Relaxed structures: amorphous Si89Y6Al5 oxynitride with 79% N

A learned potential made each cell by melting and quenching, and DFT then relaxed it at 0 K.

A cell of the glass, with its volume free (Al2N45O12Si36Y3), relaxed in r2SCAN+rVV10:
98
Lattice="10.3901 0 0 0 10.3901 0 0 0 10.3901" pbc="T T T"
O 1.572 5.589 0.13
O 0.02 8.06 0.096
Y 7.057 9.151 0.207
N 9.332 5.482 0.392
Si 3.135 5.594 0.412
Y 1.852 10.202 0.37
N 5.535 7.334 0.463
Si 5.341 3.263 0.746
N 4.045 4.252 0.945
N 5.211 10.007 0.96
N 7.849 1.38 1.107
O 3.087 1.253 1.238
N 6.949 4.027 1.233
Si 9.712 7.043 1.246
Si 9.507 1.159 1.398
N 2.825 8.546 1.439
Si 4.55 8.49 1.433
N 8.321 7.888 1.856
Si 4.449 0.791 1.97
N 5.406 2.231 2.095
N 3.083 6.089 2.104
Si 7.054 2.511 2.18
O 10.236 2.225 2.395
Y 6.521 6.405 2.441
N 0.45 6.962 2.533
N 9.873 10.198 2.463
Si 2.181 7.467 2.56
Si 3.756 4.644 2.696
N 5.313 8.104 2.934
Si 8.718 9.022 3.125
O 2.689 3.595 3.346
Si 0.186 1.03 3.545
N 4.385 0.195 3.594
O 7.678 2.446 3.633
N 5.097 4.964 3.658
N 7.358 9.981 3.737
N 1.81 0.958 3.864
Si 5.605 9.439 3.912
Si 10.168 6.616 4.081
O 8.9 5.531 4.201
N 2.405 8.126 4.17
Si 2.442 2.42 4.434
N 9.292 8.096 4.513
Al 2.873 9.953 4.539
Si 7.813 1.08 4.568
N 9.52 1.201 4.905
Si 5.647 5.559 5.101
N 1.047 5.921 5.076
N 6.547 7.099 5.147
O 3.792 2.566 5.442
Si 2.379 7.026 5.416
N 1.318 2.863 5.678
N 6.794 4.436 5.69
Si 8.387 5.006 5.74
Si 8.076 7.894 5.725
N 5.257 9.259 5.673
N 6.729 1.372 5.834
Al 5.766 2.926 5.919
Si 10.105 2.277 6.121
Si 0.925 4.523 6.1
N 4.18 6.373 6.051
N 9.636 3.976 6.28
Si 5.367 7.689 6.288
N 2.45 10.097 6.357
Si 6.224 10.333 6.632
N 8.474 6.489 6.723
N 7.806 9.401 6.666
Si 3.219 3.159 7.027
N 2.342 4.657 7.11
N 2.189 7.425 7.076
N 4.895 3.451 7.438
Si 1.694 9.03 7.493
N 9.791 1.423 7.585
Si 3.134 6.086 7.615
Si 3.321 0.264 7.745
Si 8.967 10.23 7.738
N 5.088 0.455 7.811
N 5.938 7.39 7.91
N 10.328 9.063 7.885
Si 7.51 6.656 8.109
N 3.065 1.915 8.228
Si 4.825 2.073 8.423
O 0.14 6.297 8.542
N 2.592 9.566 8.831
Si 9.983 7.77 8.917
N 7.884 0.287 9.019
Si 9.993 2.325 9.044
N 0.52 3.624 9.056
O 8.334 7.74 9.071
N 6.916 5.484 9.235
N 3.81 6.034 9.199
Si 5.429 6.542 9.375
O 8.382 3.031 9.509
Si 0.307 5.095 9.683
Si 7.376 1.647 9.834
N 5.802 2.315 9.781
O 10.261 1.195 10.31
Si 7.918 4.598 10.32

A cell of the glass, with its volume free (Al2N44O12Si36Y2), relaxed in r2SCAN+rVV10:
96
Lattice="10.2629 0 0 0 10.2629 0 0 0 10.2629" pbc="T T T"
N 8.969 7.619 0.012
Si 6.474 2.396 0.201
Si 0.108 6.691 0.246
Al 9.91 9.135 0.392
Si 8.852 1.032 0.638
N 9.947 5.029 0.675
O 1.984 1.846 1.185
N 5.053 2.458 1.232
N 7.537 1.761 1.331
Y 2.969 9.184 1.321
Si 4.555 4.065 1.403
N 2.839 4.462 1.391
O 4.652 7.207 1.529
N 0.794 7.663 1.545
N 9.386 10.168 1.788
Si 2.088 3.147 2.204
Si 9.746 4.524 2.307
Si 4.738 1.668 2.769
N 8.18 4.01 2.81
Si 5.424 6.501 2.775
O 7.067 6.548 2.826
Si 7.554 2.385 2.913
N 5.047 4.852 2.852
N 3.776 0.251 2.959
N 0.548 3.379 2.97
Si 0.26 7.586 3.192
O 9.525 6.032 3.272
Si 8.681 9.965 3.335
N 3.358 2.707 3.377
N 6.101 2.034 3.725
Si 7.871 5.424 3.692
N 7.056 9.593 3.767
N 8.682 1.443 3.864
O 4.993 7.439 3.99
Si 3.972 4.229 4.051
O 1.531 7.257 4.12
N 9.911 8.93 4.124
Si 2.808 0.843 4.292
N 1.102 1.022 4.327
Si 10.201 2.265 4.301
N 2.619 5.016 4.629
Si 6.042 8.539 4.617
Al 7.023 0.986 5.045
O 2.412 9.424 5.125
N 7.438 5.059 5.281
Si 1.782 6.258 5.347
Si 0.75 9.828 5.274
N 4.749 4.206 5.546
O 4.99 9.345 5.549
O 3.509 1.118 5.784
N 9.8 2.882 5.815
N 6.932 7.692 5.815
Si 6.302 3.971 6.177
N 0.32 5.764 6.161
N 7.941 0.004 6.308
Si 3.29 4.713 6.279
Si 3.695 9.809 6.391
N 6.668 2.328 6.522
Si 7.276 6.222 6.545
Si 0.375 4.045 6.641
N 2.043 3.632 6.75
N 2.893 6.397 6.739
Si 7.654 8.791 6.9
N 0.395 10.075 6.927
Y 8.928 1.421 7.545
N 6.394 5.107 7.518
O 4.844 0.266 7.643
N 8.471 7.019 7.641
Si 5.481 1.879 7.706
Si 10.009 6.159 7.733
N 2.793 8.976 7.715
N 4.361 3.028 8.003
Si 2.728 2.945 8.121
N 9.731 4.46 8.177
Si 2.501 7.295 8.168
Si 1.546 10.103 8.19
N 6.938 8.892 8.446
N 1.924 1.531 8.57
N 0.875 6.868 8.847
Si 5.727 9.949 9.009
N 6.311 1.318 9.161
O 2.228 4.122 9.201
Si 6.272 5.008 9.233
Si 7.716 7.582 9.201
O 8.849 0.075 9.582
N 3.392 6.776 9.566
Si 9.241 3.898 9.75
N 6.405 6.653 9.741
N 7.411 3.819 9.84
N 1.2 9.942 9.957
Si 1.174 1.454 10.092
N 4.845 4.702 10.138
Si 3.167 5.097 10.05
N 4.795 9.129 10.129
N 9.876 2.304 10.158
Si 4.923 7.428 10.163

A cell of the glass, with its volume free (Al2N45O12Si36Y3), relaxed in r2SCAN+rVV10:
98
Lattice="10.4147 0 0 0 10.4147 0 0 0 10.4147" pbc="T T T"
Y 9.382 5.942 0.023
Si 8.533 0.059 0.08
N 7.578 9.102 0.318
Si 3.922 1.078 0.387
Si 9.079 2.764 0.377
O 2.31 4.238 0.422
Si 3.293 5.578 0.468
N 7.833 1.562 0.638
N 4.982 2.499 0.701
N 10.085 10.409 0.707
N 5.013 5.207 0.984
Si 1.229 7.405 1.473
N 2.798 6.713 1.581
N 2.973 1.069 1.797
N 9.155 3.646 1.833
Si 5.11 3.637 1.927
Si 7.483 8.553 1.922
N 7.674 6.768 2.103
N 0.063 6.146 2.273
N 1.341 8.956 2.344
Si 10.298 9.874 2.307
Si 6.216 5.918 2.417
N 9.068 8.715 2.584
N 6.547 4.235 2.67
Si 2.658 10.056 2.803
Si 10.304 4.442 2.887
N 6.484 9.432 2.919
Si 2.644 2.267 3.051
Si 3.545 7.112 3.081
Si 9.218 7.077 3.109
N 3.985 3.406 3.203
Si 7.98 3.417 3.222
N 3.733 8.837 3.167
N 1.209 3.43 3.417
N 5.229 6.908 3.366
N 10.187 0.522 3.606
Si 5.301 8.732 3.837
N 2.458 0.845 4.077
N 7.6 2.079 4.143
N 9.061 4.403 4.163
O 2.665 6.417 4.218
Y 8.12 10.247 4.38
N 9.69 7.122 4.708
Si 0.925 0.677 4.805
Si 4.373 3.606 4.942
Si 1.186 3.459 5.148
N 5.16 2.202 5.423
Y 1.328 7.419 5.456
N 4.996 9.379 5.495
O 5.424 4.747 5.555
N 7.381 8.259 5.594
Si 6.902 2.216 5.672
N 2.845 3.51 5.69
O 1.074 9.667 5.69
Si 8.912 4.524 5.897
N 0.926 1.94 5.963
Si 4.907 0.625 6.103
Si 8.727 7.363 6.086
N 0.286 4.609 6.168
N 9.038 0.003 6.446
N 7.948 5.838 6.452
N 6.608 0.777 6.577
Si 6.027 8.426 6.559
N 7.873 3.29 6.71
Si 2.46 2.221 6.834
Si 6.198 5.588 6.766
N 5.146 6.968 7.044
Si 10.365 9.639 6.959
N 3.431 0.792 7.064
O 2.338 6.05 7.128
N 10.12 7.924 7.216
Si 1.378 4.759 7.497
Si 7.741 10.358 7.513
Si 3.601 6.933 7.889
N 6.686 9.066 8.047
N 2.123 3.303 8.147
N 2.778 8.4 8.068
Si 2.673 10.123 8.231
N 0.884 10.097 8.337
Si 7.316 3.537 8.356
N 6.22 4.857 8.389
Al 0.899 8.154 8.735
O 6.479 2.242 8.85
O 8.528 0.349 8.899
O 0.576 4.963 8.963
O 8.261 7.034 9.125
N 3.774 5.953 9.291
Si 7.124 8.134 9.404
Si 1.355 3.59 9.645
O 8.418 3.819 9.6
N 2.738 0.586 9.712
Si 5.429 5.711 9.659
Al 0.876 0.705 9.951
O 5.923 7.21 10.019
N 0.248 2.462 10.177
O 5.321 0.29 10.314
N 0.633 7.431 10.339
Si 6.26 1.654 10.351

A cell of the glass, with its volume free (Al2N48O12Si39Y2), relaxed in r2SCAN+rVV10:
103
Lattice="10.6084 0 0 0 10.6084 0 0 0 10.6084" pbc="T T T"
N 4.16 1.66 0.073
Si 0.462 9.629 0.129
Si 3.74 8.666 0.341
Si 5.515 0.575 0.385
N 1.515 2.119 0.539
Si 1.753 3.955 0.493
O 7.599 8.213 0.684
N 2.193 9.75 0.738
Si 2.777 1.041 0.911
N 3.77 7.087 0.888
Si 6.879 5.012 1.15
N 8.334 4.018 1.229
N 4.86 9.734 1.162
N 9.939 10.322 1.181
O 5.662 3.905 1.295
Y 8.519 1.547 1.649
N 2.398 4.843 1.814
N 6.056 1.11 2.15
Si 7.619 7.726 2.231
Si 3.117 6.495 2.294
N 7.301 6.033 2.422
O 2.936 0.598 2.513
Si 5.704 2.83 2.547
Si 2.179 9.628 2.552
Si 5.559 10.05 2.724
Si 9.945 9.783 2.775
N 9.173 8.238 2.883
Si 8.398 4.466 2.981
N 2.428 7.975 3.141
N 4.118 2.805 3.202
N 6.571 8.725 3.169
Si 3.062 4.177 3.268
N 9.715 5.567 3.385
N 0.859 10.077 3.447
O 9.162 0.447 3.529
N 9.559 3.164 3.592
N 6.913 3.444 3.613
N 3.923 5.669 3.587
Si 9.417 7.076 4.108
N 4.582 10.355 4.129
N 1.69 3.78 4.198
Si 0.054 4.385 4.169
Si 4.107 1.449 4.261
Si 9.481 1.77 4.579
Si 1.735 7.93 4.807
Si 6.779 8.163 4.848
O 7.989 7.107 4.983
Al 1.344 0.273 5.074
N 0.038 7.626 5.077
Si 6.775 2.766 5.249
Si 4.1 6.34 5.174
N 7.999 1.583 5.336
N 5.101 7.777 5.311
N 2.81 1.464 5.441
N 0.309 1.741 5.46
N 5.235 1.948 5.563
Si 5.048 9.511 5.586
Si 1.652 2.813 5.661
O 0.002 4.996 5.703
N 2.448 6.602 5.66
N 6.798 9.591 5.839
N 1.679 9.305 5.865
O 4.598 5.114 6.119
Si 0.068 8.818 6.286
Si 7.923 0.235 6.367
N 7.033 3.842 6.497
Si 1.383 5.496 6.488
N 9.508 10.118 6.596
Si 4.083 1.32 6.687
N 2.014 3.937 6.911
N 4.287 10.207 6.921
Si 5.776 4.73 7.173
N 7.577 1.106 7.839
N 0.02 8.341 7.883
N 6.243 6.132 7.975
O 3.499 1.773 8.112
Al 7.266 2.927 8.104
N 0.944 5.809 8.157
Si 9.88 9.842 8.289
O 0.666 2.609 8.523
Si 4.516 9.596 8.456
N 5.382 3.591 8.569
Si 1.351 4.132 8.59
Si 10.557 7.008 8.916
Si 7.534 5.714 8.985
N 8.254 4.143 9.084
Si 7.27 0.142 9.158
N 8.451 9.548 9.207
N 0.409 0.07 9.329
Si 4.045 2.816 9.279
N 8.847 6.734 9.258
N 3.757 8.395 9.252
N 5.635 10.386 9.346
Y 4.422 6.034 9.517
N 2.827 4.05 9.661
Si 0.412 1.698 9.829
Si 8.779 8.17 10.191
N 0.327 4.476 10.341
O 9.547 2.208 10.389
Si 9.324 3.9 10.381
O 6.54 5.819 10.407
N 10.539 8.032 10.425
O 7.13 1.063 10.557

A cell of the glass, with its volume free (Al2N45O12Si36Y3), relaxed in r2SCAN+rVV10:
98
Lattice="10.428 0 0 0 10.428 0 0 0 10.428" pbc="T T T"
N 0.484 8.365 0.121
O 9.02 2.12 0.234
Si 2.086 7.773 0.327
Si 7.365 7.765 0.419
N 5.103 4.283 0.886
N 6.746 6.314 0.884
N 2.04 6.123 0.955
N 2.102 2.28 1.297
Si 3.845 3.174 1.307
N 4.907 1.681 1.352
N 3.153 8.684 1.387
N 10.304 0.223 1.493
O 7.958 3.882 1.502
Si 6.563 4.788 1.51
Si 10.076 8.916 1.61
Y 4.633 6.588 1.712
N 8.382 8.514 1.696
Si 8.703 2.459 1.848
Si 0.999 1.308 2.281
N 7.647 1.328 2.63
Si 2.096 5.628 2.641
Si 5.888 1.448 2.702
N 10.187 2.595 2.689
N 3.36 4.397 2.663
N 0.524 8.167 2.888
Si 2.27 8.714 2.934
N 5.888 8.055 3.011
N 1.761 0.092 3.204
Si 7.599 8.137 3.216
N 6.191 5.065 3.265
N 0.544 5.389 3.344
O 2.8 6.981 3.3
Si 4.734 4.188 3.799
N 8.453 6.718 3.811
N 5.468 0.242 3.867
N 5.448 2.656 3.879
Si 10.412 3.852 3.855
Si 10.231 6.909 3.898
Si 8.251 0.567 4.071
Si 5.121 9.034 4.129
O 3.383 9.133 4.264
Si 7.549 5.346 4.377
N 8.007 9.381 4.485
O 1.187 3.151 4.75
N 8.876 4.152 4.731
Si 2.332 0.125 4.769
Si 4.854 1.443 4.915
N 3.189 1.549 4.957
N 9.037 1.372 5.242
O 3.79 4.21 5.183
Si 2.643 3.056 5.518
N 0.295 7.263 5.482
N 5.664 8.619 5.677
N 6.498 5.514 5.798
Si 8.854 2.887 5.939
N 1.419 10.024 6.04
Si 7.26 9.231 6.168
O 5.277 1.257 6.429
Si 5.995 7.097 6.381
O 1.137 4.785 6.614
Si 1.016 8.507 6.56
Si 0.617 6.253 6.799
N 7.488 3.02 6.963
N 7.514 7.688 6.951
Si 6.493 4.429 7.14
N 2.542 2.879 7.231
N 7.394 0.094 7.275
Y 10.021 0.477 7.284
N 9.959 2.853 7.275
N 1.961 7.234 7.313
O 4.807 6.797 7.42
Si 6.38 1.744 7.513
Si 1.022 3.514 7.644
N 5.282 3.509 7.747
N 10.21 8.705 7.695
O 9.712 5.918 7.774
Si 8.284 6.729 8.089
Si 3.366 6.789 8.164
Si 3.738 3.653 8.268
O 7.359 5.33 8.313
N 3.188 5.205 8.716
Y 8.854 3.722 9.062
Al 7.086 10.146 9.142
N 6.238 1.394 9.2
Si 9.766 8.626 9.279
N 0.818 1.05 9.352
N 0.886 3.726 9.397
N 8.5 7.481 9.562
N 3.382 7.803 9.563
N 8.899 10.106 9.572
N 3.515 2.656 9.733
O 3.961 0.054 9.78
Si 1.792 2.226 10.035
Al 1.977 5.024 9.995
Si 4.794 1.43 10.081
Si 9.932 0.729 10.34
N 6.081 8.888 10.263
Si 4.332 9.021 10.352

A cell of the glass, with its volume free (Al2N46O13Si38Y2), relaxed in r2SCAN+rVV10:
101
Lattice="10.4863 0 0 0 10.4863 0 0 0 10.4863" pbc="T T T"
Si 2.936 0.096 0.031
N 2.934 4.148 0.032
O 6.813 6.466 0.098
N 1.645 1.192 0.308
Si 10.317 1.413 0.291
N 2.38 7.113 0.273
N 0.408 5.012 0.536
Si 3.9 8.053 0.626
N 8.439 4.478 0.795
Si 2.119 5.431 0.797
N 6.277 10.33 0.876
N 5.444 4.245 1.181
Si 6.929 5.21 1.228
Si 7.932 10.124 1.162
O 0.503 8.707 1.3
N 3.703 9.722 1.343
N 8.076 8.462 1.572
Si 9.73 5.075 1.81
N 4.803 7.221 1.776
N 10.461 2.073 1.873
Si 1.718 1.643 2.001
Si 6.515 7.59 2.227
Si 9.624 8.187 2.178
Si 5.223 10.163 2.219
N 3.218 2.447 2.343
Si 4.013 4.028 2.276
N 2.941 5.376 2.373
O 9.823 6.611 2.361
O 8.159 0.44 2.554
N 7.13 6.077 2.694
N 1.717 0.346 3.108
Al 1.408 9.053 3.094
Si 3.765 6.734 3.164
N 5.963 8.945 3.2
N 5.552 1.041 3.292
Si 9.824 2.718 3.347
N 9.648 4.371 3.282
O 2.627 7.877 3.478
O 10.194 8.714 3.599
Si 4.235 2.074 3.726
Si 7.282 0.971 3.81
N 4.785 3.669 3.82
N 8.392 2.175 4.269
N 0.713 2.577 4.387
Y 8.685 6.059 4.404
N 4.81 6.319 4.482
Si 1.639 1.17 4.582
Si 5.531 4.787 4.8
Si 6.045 9.09 4.868
N 3.29 1.518 5.047
O 7.189 4.321 4.992
O 7.101 10.433 5.174
O 1.687 4.934 5.383
N 6.855 7.75 5.532
O 0.79 0.264 5.6
N 4.54 9.419 5.649
Si 8.247 3.184 5.667
Si 0.71 3.693 5.68
N 9.527 4.355 5.976
Si 4.145 0.54 6.157
Si 5.374 6.804 6.325
N 5.495 5.05 6.496
Si 3.192 8.711 6.666
N 5.531 1.304 6.83
Al 2.393 5.739 6.769
N 9.213 7.039 6.863
N 3.7 7.13 6.854
N 1.387 8.556 6.853
N 8.341 2.017 7.035
Si 7.74 7.961 7.045
Si 1.229 10.253 7.063
Si 7.246 0.59 7.249
N 0.79 2.817 7.154
N 2.938 10.418 7.234
Si 9.738 5.416 7.335
O 3.139 4.293 7.491
Si 0.271 7.546 7.614
N 8.238 9.546 7.607
N 0.833 5.955 7.746
Si 4.714 4.549 7.84
N 6.444 7.232 7.824
Si 9.95 2.028 7.857
N 0.064 0.401 8.173
Si 5.275 1.581 8.548
O 8.997 4.874 8.664
N 6.629 0.566 8.891
Y 2.238 2.776 8.887
N 4.964 3.182 8.88
Si 9.445 9.766 8.913
N 4.827 5.613 9.171
N 10.322 8.257 9.167
Si 5.83 6.948 9.345
N 4.219 0.693 9.599
N 10.036 2.625 9.555
O 2.156 9.387 9.738
N 5.004 8.41 9.791
Si 5.585 10.056 9.849
Si 9.598 4.243 10.042
Si 4.592 4.29 10.214
Si 1.155 8.236 10.304
N 9.168 0.091 10.483
